Relaxed surfaces of Co7Ir3 (Amm2)

Miller indices refer to the conventional cell with roughly a = 3.6 Å, b = 3.6 Å, c = 18.1 Å. A slab's termination, or an adsorbate's site, needn't be the most stable one. Unless it was free, the lattice is the bulk crystal's, which may come from another functional.

A (110) slab (56 Co and 24 Ir atoms, net moment 125.8 μB), relaxed in r2SCAN:
80
Lattice="5.1546 0 0 0 18.1999 0 0 0 23.3404" pbc="T T F"
Co 1.283 1.924 7.223
Ir 3.863 1.908 7.213
Co 3.914 5.771 7.348
Co 1.287 9.042 7.293
Ir 3.908 9.047 7.287
Ir 1.27 12.974 7.296
Co 3.887 12.973 7.289
Co 1.288 16.287 7.375
Co 3.918 16.344 7.427
Co 1.361 5.674 7.453
Ir 2.582 11.007 8.246
Ir 2.543 0.01 8.31
Ir 5.147 3.823 8.322
Co 5.123 0.045 8.375
Co 2.609 3.787 8.367
Co 0.006 11.004 8.37
Co 0.023 7.347 8.526
Co 2.612 7.358 8.506
Co 2.575 14.68 8.491
Co 5.153 14.672 8.519
Ir 1.294 1.923 9.723
Co 3.874 1.914 9.696
Co 3.865 5.615 9.732
Co 1.282 16.393 9.745
Co 1.301 5.626 9.802
Co 3.882 9.143 9.771
Ir 1.313 9.155 9.782
Co 1.307 12.882 9.768
Ir 3.87 12.872 9.779
Co 3.856 16.428 9.775
Co 2.586 0.003 10.949
Ir 0.01 0.022 10.982
Co 0.015 3.834 10.953
Ir 2.596 3.811 10.988
Co 0.021 7.313 11.041
Co 2.604 7.332 11.044
Ir 0.013 11.01 11.045
Co 2.591 11.017 11.002
Co 2.576 14.703 11.026
Co 5.153 14.703 11.039
Co 1.305 1.917 12.339
Ir 3.883 1.91 12.295
Co 1.321 5.603 12.315
Co 3.898 5.603 12.301
Co 1.293 16.432 12.296
Co 3.875 16.413 12.3
Co 1.311 9.103 12.392
Ir 3.886 9.122 12.358
Ir 1.3 12.911 12.353
Co 3.881 12.934 12.387
Co 2.595 14.726 13.538
Co 0.014 0.043 13.569
Ir 2.583 0.055 13.558
Ir 0.026 3.772 13.561
Co 2.589 3.782 13.572
Co 0.041 7.328 13.565
Co 2.615 7.293 13.596
Co 0.022 11.014 13.644
Ir 2.602 11.023 13.617
Co 0.031 14.715 13.609
Co 1.321 5.58 14.85
Co 3.898 5.572 14.821
Co 3.874 16.447 14.814
Co 1.285 16.458 14.834
Co 3.891 1.904 14.97
Ir 1.353 9.11 15.031
Co 3.927 9.145 14.965
Co 1.288 12.887 14.973
Ir 3.904 12.922 15.019
Ir 1.314 1.907 15.095
Co 5.133 7.244 15.914
Co 2.535 14.774 15.888
Ir 2.626 3.874 16.045
Co 2.608 7.187 15.966
Co 5.137 14.871 15.992
Co 2.609 18.142 16.047
Co 0.009 3.873 16.051
Ir 0.033 11.008 16.127
Co 2.614 11.024 16.118
Ir 5.143 18.147 16.053
